Relaxed point defects in AgAuTeS3 (P21/m)

Each is one defect in a periodic cell, named by the atoms that it adds and removes. Nearby atoms may have rearranged, and its site needn't be the most stable one. Unless it was free, the lattice is the bulk crystal's, which may come from another functional.

Ag in place of one S atom (Ag9Au8S23Te8, charge -1), loosely relaxed in r2SCAN:
48
Lattice="-0.3134 7.5786 8.2831 0.3134 7.5786 -8.2831 -8.9269 7.5786 -0.1071" pbc="T T T"
S -3.764 11.28 -5.988
Ag 0.204 7.274 -5.737
Te -2.228 9.407 -5.556
Ag -6.154 13.11 -5.462
Ag -6.769 9.416 -2.91
Ag -2.139 9.465 -2.835
Te -6.322 13.271 -2.768
Te -1.846 13.349 -2.812
Ag -6.765 17.069 -2.806
Te -1.901 5.696 -2.713
S -4.877 7.538 -2.402
S -0.308 7.527 -2.397
S -4.729 11.479 -2.411
S -4.87 15.171 -2.368
S -0.361 3.856 -2.332
S -0.423 11.465 -2.275
S -7.518 9.543 -0.565
S -3.123 9.484 -0.524
S -3.105 17.038 -0.505
S -7.618 17.135 -0.503
Au -4.431 3.799 -0.059
Au -8.906 11.378 -0.079
Au -8.918 15.181 -0.105
Au -4.47 7.594 -0.045
Au -4.467 11.385 -0.045
Au -4.481 15.161 -0.015
Au -0.01 11.471 0.085
S -5.797 5.692 0.445
S -5.833 13.266 0.449
S -1.334 5.701 0.478
S -1.282 13.429 0.591
S -4.082 7.659 2.319
S -8.626 11.206 2.289
S -4.154 11.31 2.323
S -8.619 15.216 2.278
S -4.144 15.198 2.346
S -8.497 18.951 2.335
Te -2.586 9.514 2.733
Te -7.046 17.024 2.678
Ag -2.284 5.703 2.77
Te -7.241 9.27 2.827
Ag -6.868 13.173 2.762
Ag -2.387 13.173 2.874
S -0.526 7.541 5.467
Ag -2.391 9.422 5.475
Te -6.687 13.234 5.502
S -5.087 11.436 5.868
Au -9.191 15.218 7.997

Ag in place of one S atom (Ag9Au8S23Te8, charge -3), loosely relaxed in r2SCAN:
48
Lattice="-0.3134 7.5786 8.2831 0.3134 7.5786 -8.2831 -8.9269 7.5786 -0.1071" pbc="T T T"
S -4.156 11.36 -5.971
Ag -8.66 15.02 -5.763
Ag -6.168 13.035 -5.475
Te -1.987 9.109 -5.421
Ag -6.771 9.431 -2.95
Te -1.855 13.325 -2.858
Ag -2.22 9.43 -2.778
Te -6.307 13.248 -2.79
Ag -6.731 17.048 -2.849
Te -1.835 5.751 -2.714
S -4.903 7.556 -2.425
S -4.677 11.485 -2.421
S -4.869 15.159 -2.368
S -0.399 3.837 -2.319
S -0.161 7.493 -2.348
S -0.412 11.444 -2.314
S -7.51 9.54 -0.591
S -3.091 9.441 -0.482
S -7.561 17.112 -0.526
S -3.192 17.141 -0.422
Au -4.544 7.613 -0.059
Au -8.91 11.364 -0.065
Au -8.856 15.161 -0.054
Au -8.925 19.016 -0.063
Au -4.413 11.38 -0.044
Au -4.489 15.194 0.011
Au -4.625 19.054 -0.037
S -6.008 5.798 0.337
S -5.805 13.259 0.429
S -1.327 5.693 0.508
S -1.245 13.396 0.566
S -4.175 7.624 2.313
S -8.527 11.243 2.29
S -4.055 11.336 2.326
S -8.569 15.247 2.312
S -8.544 18.897 2.304
S -4.154 15.177 2.386
Te -6.914 17.075 2.629
Ag -2.497 5.492 2.722
Ag -6.835 13.248 2.707
Te -7.031 9.368 2.765
Te -2.62 9.441 2.767
Ag -2.216 13.183 2.884
Te -6.7 13.256 5.417
S -0.591 7.566 5.479
Ag -2.526 9.449 5.537
S -5.087 11.501 5.849
Au -9.163 15.199 8.024

Ag in place of one Te atom (Ag9Au8S24Te7, charge -1), loosely relaxed in r2SCAN:
48
Lattice="-0.3134 7.5786 8.2831 0.3134 7.5786 -8.2831 -8.9269 7.5786 -0.1071" pbc="T T T"
Au -8.596 15.146 -8.266
S -3.712 11.285 -6.045
S -8.171 15.2 -5.943
Te -2.105 9.471 -5.671
Ag -6.506 13.326 -5.594
Ag -2.204 9.476 -2.935
Te -6.358 13.255 -2.879
Ag -6.459 17.05 -2.883
Te -1.864 5.633 -2.765
Ag -6.754 9.483 -2.833
Te -1.858 13.321 -2.762
S -4.819 15.095 -2.507
S -4.835 7.512 -2.448
S -0.387 7.517 -2.375
S -4.829 11.435 -2.446
S -0.385 11.435 -2.369
S -0.313 3.824 -2.304
S -3.179 9.473 -0.593
S -3.076 17.046 -0.608
S -7.614 17.052 -0.62
S -7.538 9.482 -0.392
Au -4.509 7.571 -0.083
Au -4.518 11.369 -0.079
Au -4.433 15.165 -0.12
Au -0.019 7.581 -0.016
Au -8.922 11.393 0.007
Au -0.018 11.365 -0.01
S -5.804 5.633 0.388
S -5.815 13.307 0.389
S -1.376 5.701 0.462
S -1.362 13.254 0.471
S -8.633 15.22 2.248
S -4.031 15.234 2.24
S -4.239 7.693 2.294
S -4.281 11.222 2.3
S -8.534 11.339 2.336
S -8.624 18.889 2.253
Ag -6.664 9.5 2.439
Te -2.639 9.473 2.666
Ag -6.841 13.189 2.689
Te -7.121 17.052 2.685
Ag -2.248 5.622 2.813
Ag -2.24 13.337 2.812
Ag -2.421 9.47 5.364
Te -6.674 13.266 5.406
S -5.131 11.427 5.776
S -0.619 7.549 5.988
Au -4.748 11.347 8.162

Te in place of one Ag atom (Ag7Au8S24Te9, charge +3), loosely relaxed in r2SCAN:
48
Lattice="-0.3134 7.5786 8.2831 0.3134 7.5786 -8.2831 -8.9269 7.5786 -0.1071" pbc="T T T"
S -8.13 15.237 -6.069
S -3.761 11.323 -6.025
Te -2.232 9.476 -5.644
Ag -6.443 13.249 -5.517
Te -1.71 5.695 -2.852
Ag -2.413 9.471 -2.93
Te -1.699 13.254 -2.868
Ag -6.45 9.477 -2.79
Te -6.476 13.203 -2.787
Te -6.952 17.066 -2.785
S -0.276 3.831 -2.378
S -4.825 7.419 -2.409
S -4.796 11.505 -2.406
S -5.021 15.209 -2.409
S -0.259 7.635 -2.274
S -0.257 11.3 -2.27
S -7.599 9.478 -0.553
S -3.133 9.458 -0.551
S -3.087 17.051 -0.563
S -7.417 17.058 -0.208
Au -4.476 7.552 -0.053
Au -8.912 11.393 -0.127
Au -4.476 15.188 -0.068
Au -4.491 18.908 -0.078
Au -4.456 11.377 -0.049
Au -8.843 15.161 -0.009
Au -8.846 18.954 -0.003
S -5.811 5.649 0.426
S -1.311 5.717 0.445
S -1.315 13.242 0.449
S -5.785 13.283 0.433
S -8.451 11.307 2.209
S -4.118 7.611 2.304
S -4.096 11.331 2.308
S -4.078 15.21 2.271
Te -6.853 9.488 2.364
S -8.589 15.208 2.372
S -8.611 18.909 2.378
Ag -2.283 5.694 2.736
Te -2.583 9.462 2.679
Ag -2.269 13.257 2.749
Ag -6.754 13.293 2.761
Te -7.089 17.067 2.776
Ag -2.532 9.472 5.394
Te -6.836 13.329 5.494
S -0.577 7.531 5.907
S -5.385 11.294 5.862
Au -9.221 15.139 8.161

Te in place of one Ag atom (Ag7Au8S24Te9, charge +1), loosely relaxed in r2SCAN:
48
Lattice="-0.3134 7.5786 8.2831 0.3134 7.5786 -8.2831 -8.9269 7.5786 -0.1071" pbc="T T T"
S -8.224 15.196 -6.094
S -3.778 11.28 -5.949
Ag -6.381 13.242 -5.564
Te -2.26 9.446 -5.517
Ag -6.625 9.442 -2.878
Te -6.188 13.403 -2.859
Te -1.968 5.727 -2.752
Ag -2.289 9.436 -2.833
Te -1.992 13.266 -2.766
Te -6.889 17.203 -2.837
S -0.392 3.92 -2.402
S -4.876 7.469 -2.43
S -4.851 11.418 -2.428
S -4.436 15.056 -2.417
S -0.391 7.581 -2.335
S -0.503 11.363 -2.303
S -7.637 9.485 -0.592
S -3.209 9.448 -0.531
S -2.895 17.022 -0.461
S -7.624 17.113 -0.427
Au -0.047 3.834 -0.062
Au -4.52 7.534 -0.071
Au -4.505 11.375 -0.068
Au -4.266 3.761 -0.029
Au -0.023 7.595 0.028
Au -0.04 15.136 -0.045
Au -4.313 15.16 -0.037
Au -0.086 11.405 0.06
S -5.755 5.567 0.392
S -5.767 13.33 0.393
S -1.392 5.716 0.46
S -1.437 13.294 0.48
S -8.584 11.359 2.173
S -4.179 7.635 2.292
S -4.14 11.304 2.289
S -8.591 15.202 2.301
S -4.14 15.232 2.329
S -8.643 18.935 2.322
Te -7.071 9.511 2.461
Te -2.611 9.453 2.666
Ag -6.698 13.269 2.729
Te -7.11 17.08 2.699
Ag -2.36 5.701 2.785
Ag -2.367 13.262 2.813
Ag -2.478 9.461 5.392
Te -6.495 13.012 5.428
S -0.689 7.446 5.889
S -4.639 11.448 5.875

Te in place of one Ag atom (Ag7Au8S24Te9, charge +2, atomic moments summing to 0.7 μB), loosely relaxed in r2SCAN:
48
Lattice="-0.3134 7.5786 8.2831 0.3134 7.5786 -8.2831 -8.9269 7.5786 -0.1071" pbc="T T T"
S -8.118 15.244 -6.066
S -3.764 11.334 -6.046
Te -2.245 9.5 -5.595
Ag -6.405 13.242 -5.531
Ag -2.352 9.544 -2.883
Te -1.758 5.687 -2.829
Ag -6.532 9.409 -2.845
Te -6.123 13.287 -2.841
Te -1.92 13.284 -2.761
Te -6.974 16.964 -2.82
S -0.231 3.89 -2.394
S -4.857 7.379 -2.415
S -4.747 11.333 -2.391
S -4.394 14.955 -2.413
S -0.416 7.674 -2.279
S -0.358 11.412 -2.296
S -7.592 9.492 -0.575
S -3.149 9.412 -0.516
S -3.036 17.078 -0.529
S -7.536 17.108 -0.315
Au -4.482 7.499 -0.06
Au -8.896 11.423 -0.142
Au -4.518 18.884 -0.101
Au -4.433 11.345 -0.025
Au -4.306 15.128 -0.043
Au -8.898 15.178 -0.031
Au -0.003 11.429 0.07
S -5.857 5.621 0.397
S -5.717 13.287 0.438
S -1.331 5.72 0.479
S -1.383 13.307 0.456
S -8.483 11.335 2.194
S -4.154 7.622 2.305
S -4.083 11.335 2.327
S -8.579 15.214 2.338
S -4.116 15.256 2.322
S -8.636 18.937 2.35
Te -6.891 9.527 2.413
Te -2.591 9.453 2.694
Te -7.095 17.093 2.732
Ag -2.31 5.692 2.788
Ag -6.742 13.298 2.753
Ag -2.293 13.292 2.774
Ag -2.474 9.528 5.409
Te -6.861 13.274 5.491
S -5.458 11.214 5.837
S -0.718 7.556 5.928
Au -0.316 7.588 8.269

Te in place of one Au atom (Ag8Au7S24Te9, charge +1), relaxed in r2SCAN:
48
Lattice="-0.3134 7.5786 8.2831 0.3134 7.5786 -8.2831 -8.9269 7.5786 -0.1071" pbc="T T T"
Te -0.1 7.819 -8.163
S -3.842 11.323 -6.004
S -8.113 15.182 -5.801
Te -2.314 9.482 -5.593
Ag -6.355 13.221 -5.53
Ag -6.616 9.467 -2.941
Ag -2.17 9.461 -2.875
Ag -6.607 17.053 -2.896
Te -6.338 13.225 -2.819
Te -1.875 13.203 -2.771
Te -1.896 5.684 -2.728
S -0.362 7.522 -2.361
S -4.787 7.557 -2.419
S -4.806 11.394 -2.419
S -0.328 11.388 -2.37
S -4.828 15.08 -2.441
S -0.375 3.838 -2.337
S -7.501 9.519 -0.591
S -7.554 17.024 -0.586
S -3.195 17.088 -0.584
S -3.09 9.478 -0.531
Au -4.452 7.597 -0.057
Au -8.882 11.388 -0.091
Au -4.459 11.356 -0.062
Au -4.493 15.166 -0.08
Au -8.915 18.89 -0.101
Au -0.003 7.572 -0.001
S -5.827 5.721 0.405
S -5.807 13.254 0.396
S -1.331 5.67 0.482
S -1.421 13.12 0.507
S -4.077 7.62 2.299
S -8.505 11.317 2.265
S -4.118 11.3 2.298
S -8.577 15.199 2.251
S -4.118 15.191 2.28
S -8.544 18.874 2.259
Te -7.034 17.021 2.633
Te -6.957 9.484 2.66
Te -2.559 9.473 2.676
Ag -6.712 13.287 2.74
Ag -2.302 5.654 2.791
Ag -2.339 13.225 2.839
Ag -2.532 9.503 5.376
Te -6.635 13.308 5.454
S -0.701 7.509 5.843
S -5.13 11.454 5.846
Au -4.829 11.39 8.205

Au in place of one S atom (Ag8Au9S23Te8, charge +1), loosely relaxed in r2SCAN:
48
Lattice="-0.3134 7.5786 8.2831 0.3134 7.5786 -8.2831 -8.9269 7.5786 -0.1071" pbc="T T T"
S -3.767 11.319 -5.99
Au -8.679 14.98 -5.694
Te -2.254 9.417 -5.579
Ag -6.241 13.152 -5.474
Ag -6.694 9.463 -2.924
Ag -2.191 9.498 -2.857
Ag -6.617 17.118 -2.853
Te -1.872 5.701 -2.758
Te -6.402 13.301 -2.77
Te -1.861 13.281 -2.813
S -0.344 3.844 -2.371
S -4.828 7.546 -2.414
S -0.323 7.557 -2.401
S -4.882 11.425 -2.409
S -4.847 15.129 -2.412
S -0.363 11.435 -2.33
S -7.602 9.457 -0.595
S -3.132 9.502 -0.534
S -7.588 17.111 -0.543
S -3.136 17.064 -0.538
Au -4.438 3.83 -0.059
Au -4.458 7.598 -0.054
Au -8.924 11.35 -0.119
Au -4.481 11.395 -0.057
Au -8.907 15.181 -0.127
Au -4.477 15.165 -0.055
Au -0.006 11.422 0.041
Au -0.069 15.179 -0.022
S -5.816 5.714 0.435
S -1.308 5.695 0.436
S -5.838 13.276 0.422
S -1.386 13.306 0.501
S -8.605 11.223 2.249
S -8.585 15.198 2.242
S -4.096 7.669 2.309
S -4.095 11.343 2.312
S -4.154 15.212 2.304
S -8.521 18.92 2.287
Te -7.041 17.012 2.639
Ag -2.329 5.717 2.735
Te -7.196 9.317 2.736
Te -2.561 9.501 2.688
Ag -6.817 13.222 2.752
Ag -2.214 13.205 2.813
Ag -2.494 9.457 5.414
Te -6.652 13.268 5.483
S -0.663 7.535 5.876
S -5.095 11.451 5.861

Au in place of one S atom (Ag8Au9S23Te8, charge -1), loosely relaxed in r2SCAN:
48
Lattice="-0.3134 7.5786 8.2831 0.3134 7.5786 -8.2831 -8.9269 7.5786 -0.1071" pbc="T T T"
Au -8.686 14.901 -6.076
S -3.768 11.275 -5.998
Te -2.217 9.408 -5.593
Ag -6.247 13.168 -5.502
Ag -6.692 9.46 -2.957
Ag -2.148 9.45 -2.873
Te -6.317 13.268 -2.798
Te -1.872 13.345 -2.818
Ag -6.754 17.068 -2.807
Te -1.927 5.681 -2.672
S -4.856 7.53 -2.417
S -0.342 7.513 -2.386
S -4.693 11.498 -2.439
S -4.874 15.17 -2.385
S -0.364 3.86 -2.335
S -0.442 11.472 -2.278
S -3.106 9.479 -0.55
S -7.448 9.591 -0.617
S -3.107 17.043 -0.527
S -7.653 17.138 -0.517
Au -4.435 3.8 -0.068
Au -4.457 7.595 -0.058
Au -8.88 11.377 -0.088
Au -4.439 11.385 -0.069
Au -0.002 7.595 -0.003
Au -4.477 15.166 -0.033
Au -0.015 11.493 0.081
S -5.797 5.699 0.425
S -5.813 13.259 0.428
S -1.316 5.682 0.5
S -1.225 13.496 0.614
S -4.087 7.667 2.308
S -8.591 11.188 2.276
S -4.121 11.309 2.297
S -8.578 15.2 2.256
S -4.134 15.198 2.327
S -8.495 18.928 2.33
Te -7.015 17.023 2.639
Te -2.565 9.503 2.704
Ag -6.829 13.16 2.744
Ag -2.321 5.704 2.764
Te -7.283 9.204 2.83
Ag -2.356 13.186 2.912
S -0.544 7.535 5.414
Ag -2.402 9.451 5.45
Te -6.683 13.242 5.479
S -5.108 11.427 5.857
Au -9.154 15.256 7.793

Au in place of one S atom (Ag8Au9S23Te8, charge -3), loosely relaxed in r2SCAN:
48
Lattice="-0.3134 7.5786 8.2831 0.3134 7.5786 -8.2831 -8.9269 7.5786 -0.1071" pbc="T T T"
S -4.202 11.376 -5.955
Au -8.677 15.227 -5.636
Ag -6.308 13.138 -5.498
Te -2.043 9.146 -5.443
Ag -6.783 9.433 -2.942
Te -1.827 13.31 -2.916
Ag -6.69 17.066 -2.857
Te -1.795 5.741 -2.781
Ag -2.224 9.444 -2.787
Te -6.328 13.253 -2.784
S -0.161 7.51 -2.385
S -4.901 7.555 -2.432
S -0.39 11.42 -2.37
S -4.733 11.472 -2.422
S -4.861 15.148 -2.388
S -0.366 3.824 -2.342
S -7.553 9.483 -0.574
S -3.101 9.447 -0.491
S -7.555 17.089 -0.544
S -3.199 17.141 -0.434
Au -4.547 7.616 -0.067
Au -8.911 11.35 -0.08
Au -8.873 15.153 -0.068
Au -4.429 11.381 -0.04
Au -0.005 11.402 -0.007
Au -4.496 15.193 -0.008
Au -4.631 19.052 -0.028
S -6.008 5.801 0.334
S -5.812 13.265 0.43
S -1.328 13.315 0.444
S -1.346 5.678 0.453
S -4.17 7.641 2.306
S -8.505 11.269 2.272
S -4.021 11.357 2.332
S -8.602 15.237 2.325
S -8.557 18.891 2.258
S -4.156 15.167 2.364
Te -6.94 17.061 2.622
Ag -2.511 5.511 2.673
Te -6.987 9.402 2.745
Ag -6.835 13.283 2.712
Te -2.597 9.447 2.751
Ag -2.049 13.215 2.816
Te -6.699 13.259 5.423
S -0.57 7.55 5.493
Ag -2.503 9.436 5.53
S -5.084 11.504 5.859
Au -9.217 15.155 8.096

Au in place of one Te atom (Ag8Au9S24Te7, charge -1), loosely relaxed in r2SCAN:
48
Lattice="-0.3134 7.5786 8.2831 0.3134 7.5786 -8.2831 -8.9269 7.5786 -0.1071" pbc="T T T"
Au -8.572 15.077 -8.271
S -3.767 11.312 -6.058
S -8.199 14.84 -5.916
Te -2.218 9.468 -5.644
Ag -6.263 13.203 -5.538
Ag -6.633 17.047 -2.979
Ag -2.178 9.465 -2.92
Te -1.847 5.629 -2.762
Ag -6.76 9.472 -2.807
Te -6.312 13.236 -2.839
Te -1.844 13.31 -2.757
S -4.815 15.113 -2.502
S -4.797 7.54 -2.419
S -0.369 7.515 -2.366
S -4.796 11.4 -2.419
S -0.369 11.42 -2.366
S -0.296 3.823 -2.28
S -3.099 9.47 -0.564
S -7.56 17.049 -0.613
S -3.067 17.05 -0.606
S -7.546 9.47 -0.383
Au -4.434 7.578 -0.059
Au -4.443 11.356 -0.058
Au -4.421 15.162 -0.138
Au -8.914 18.93 -0.12
Au 0.001 7.598 -0.011
Au -8.894 11.435 0.013
S -5.764 5.66 0.388
S -1.373 5.731 0.442
S -1.372 13.209 0.443
S -5.762 13.282 0.388
S -4.082 15.204 2.228
S -4.106 7.658 2.304
S -4.11 11.278 2.305
S -8.597 15.211 2.253
S -8.595 18.886 2.252
S -8.519 11.678 2.366
Au -8.113 9.47 2.72
Te -2.542 9.47 2.662
Ag -6.583 13.316 2.744
Te -7.094 17.048 2.699
Ag -2.309 5.72 2.81
Ag -2.314 13.213 2.807
Ag -2.383 9.465 5.372
Te -6.624 13.28 5.447
S -5.128 11.401 5.777
S -0.607 7.538 6.003
Au -4.736 11.36 8.142
